Relaxed structures: Pt(111) on HfO2(−111) (baddeleyite structure)

The metal film is strained to fit the substrate, and the learned potential PET-MAD placed it. DFT then relaxed the substrate's upper half and the film's two nearest planes, with the rest of the film rigid.

The strained film alone (52 Pt atoms), relaxed in r2SCAN+rVV10:
52
Lattice="3.222 6.5133 0 -10.1822 6.5133 0 0 0 28.3696" pbc="T T F"
Pt -6.348 10.025 15.942
Pt -0.807 2.158 16.006
Pt 1.173 4.136 15.997
Pt -4.952 4.903 16.013
Pt -7.567 5.515 15.951
Pt 0.408 6.683 16.023
Pt -5.585 7.474 15.991
Pt -8.324 8.063 15.972
Pt -3.705 9.464 15.965
Pt -7.056 12.61 15.973
Pt -3.486 2.733 16.085
Pt -1.567 4.705 16.082
Pt -2.246 7.285 16.117
Pt -3.124 5.528 18.141
Pt -3.875 8.02 18.24
Pt 0.729 2.587 18.279
Pt -2.081 3.112 18.324
Pt -5.097 3.486 18.263
Pt -0.08 5.106 18.301
Pt -5.896 6.03 18.277
Pt -8.671 6.564 18.268
Pt 1.945 7.098 18.28
Pt -0.888 7.591 18.343
Pt -6.691 8.56 18.275
Pt -4.688 10.543 18.269
Pt -7.445 11.092 18.267
Pt 0.264 1.03 20.495
Pt -0.559 3.535 20.495
Pt -3.404 4.036 20.495
Pt -6.25 4.537 20.495
Pt 1.463 5.539 20.495
Pt -1.382 6.04 20.495
Pt -4.227 6.541 20.495
Pt -7.073 7.042 20.495
Pt 0.641 8.044 20.495
Pt -2.205 8.545 20.495
Pt -5.05 9.046 20.495
Pt -7.896 9.547 20.495
Pt -5.873 11.551 20.495
Pt -0.959 2.032 22.761
Pt -3.804 2.533 22.761
Pt 1.064 4.036 22.761
Pt -1.782 4.537 22.761
Pt -4.627 5.038 22.761
Pt -7.473 5.539 22.761
Pt 0.241 6.541 22.761
Pt -2.605 7.042 22.761
Pt -5.45 7.543 22.761
Pt -8.296 8.044 22.761
Pt -3.428 9.547 22.761
Pt -6.273 10.048 22.761
Pt -7.096 12.553 22.761

The substrate's slab alone (24 Hf and 48 O atoms), relaxed in r2SCAN+rVV10:
72
Lattice="3.222 6.5133 0 -10.1822 6.5133 0 0 0 28.3696" pbc="T T F"
O -8.479 8.103 5.5
O -1.777 8.103 5.5
O -2.051 2.442 5.941
O -5.531 8.955 5.941
O -3.516 5.781 6.031
O -6.996 12.294 6.031
Hf -0.054 1.502 6.378
O 0.093 3.618 6.38
Hf -3.534 8.015 6.378
O -3.387 10.131 6.38
Hf -1.897 4.388 6.647
Hf -5.377 10.902 6.647
O -7.236 5.974 6.684
O -0.534 5.974 6.684
Hf -5.298 5.097 6.925
Hf 1.404 5.097 6.925
Hf -7.126 8.026 6.936
Hf -0.423 8.026 6.936
O -3.848 3.661 7.435
O -7.328 10.174 7.435
O -5.13 7.061 7.64
O 1.572 7.061 7.64
O -9.065 7.959 7.983
O -2.363 7.959 7.983
O -1.662 4.091 8.615
O -5.142 10.605 8.615
O -5.583 4.788 8.985
O 1.119 4.788 8.985
O -6.85 8.24 9.221
O -0.148 8.24 9.221
Hf -3.614 3.913 9.527
Hf -7.094 10.426 9.527
O -3.41 5.942 9.63
O -6.89 12.456 9.63
Hf -5.354 6.828 9.787
Hf 1.348 6.828 9.787
Hf -8.824 7.497 9.957
Hf -2.122 7.497 9.957
O -0.588 1.893 10.105
O -4.068 8.407 10.105
Hf -0.399 3.931 10.23
Hf -3.879 10.444 10.23
O -7.306 6.084 10.524
O -0.604 6.084 10.524
O -8.597 9.545 10.762
O -1.895 9.545 10.762
O -2.34 3.739 11.138
O -5.82 10.252 11.138
O -5.107 6.378 11.766
O 1.595 6.378 11.766
O -9.039 7.266 12.1
O -2.337 7.266 12.1
O -0.149 4.163 12.324
O -3.629 10.677 12.324
Hf 1.307 2.723 12.814
Hf -7.043 6.307 12.821
Hf -0.341 6.307 12.821
Hf -2.173 9.236 12.814
Hf -2.098 3.433 13.105
O -6.939 8.36 13.067
O -0.237 8.36 13.067
Hf -5.578 9.947 13.105
O -4.087 4.203 13.366
Hf -3.934 6.32 13.368
Hf 2.768 6.32 13.368
O -7.567 10.716 13.366
O -0.474 2.035 13.71
O -3.954 8.548 13.71
O -1.943 5.381 13.814
O -5.423 11.894 13.814
O -5.691 6.234 14.253
O 1.012 6.234 14.253

The strained film alone (52 Pt atoms), relaxed in r2SCAN+rVV10:
52
Lattice="3.222 6.5133 0 -10.1822 6.5133 0 0 0 28.3696" pbc="T T F"
Pt -1.633 1.811 16.305
Pt 0.389 3.815 16.305
Pt -2.456 4.316 16.305
Pt -5.302 4.817 16.305
Pt -8.147 5.318 16.305
Pt 2.412 5.819 16.305
Pt -0.434 6.321 16.305
Pt -3.279 6.821 16.305
Pt -6.125 7.322 16.305
Pt -8.97 7.824 16.305
Pt -1.257 8.826 16.305
Pt -4.102 9.327 16.305
Pt -6.948 9.828 16.305
Pt -0.09 2.257 18.551
Pt -2.935 2.758 18.551
Pt 1.932 4.261 18.551
Pt -0.913 4.762 18.551
Pt -3.758 5.263 18.551
Pt -6.604 5.764 18.551
Pt -9.449 6.265 18.551
Pt 1.11 6.766 18.551
Pt -1.736 7.267 18.551
Pt -4.581 7.768 18.551
Pt -7.427 8.269 18.551
Pt -2.559 9.773 18.551
Pt -5.404 10.274 18.551
Pt -0.536 0.721 20.766
Pt -1.359 3.226 20.766
Pt -4.205 3.727 20.766
Pt 0.663 5.23 20.766
Pt -2.182 5.731 20.766
Pt -5.028 6.232 20.766
Pt -7.873 6.733 20.766
Pt -0.16 7.735 20.766
Pt -3.005 8.236 20.766
Pt -5.85 8.737 20.766
Pt -8.696 9.238 20.766
Pt -3.828 10.741 20.766
Pt -6.673 11.242 20.766
Pt -1.759 1.723 23.032
Pt 0.263 3.727 23.032
Pt -2.582 4.228 23.032
Pt -5.427 4.729 23.032
Pt 2.286 5.731 23.032
Pt -0.559 6.232 23.032
Pt -3.405 6.733 23.032
Pt -6.25 7.234 23.032
Pt -9.096 7.735 23.032
Pt -1.382 8.737 23.032
Pt -4.228 9.238 23.032
Pt -7.073 9.739 23.032
Pt -5.051 11.743 23.032
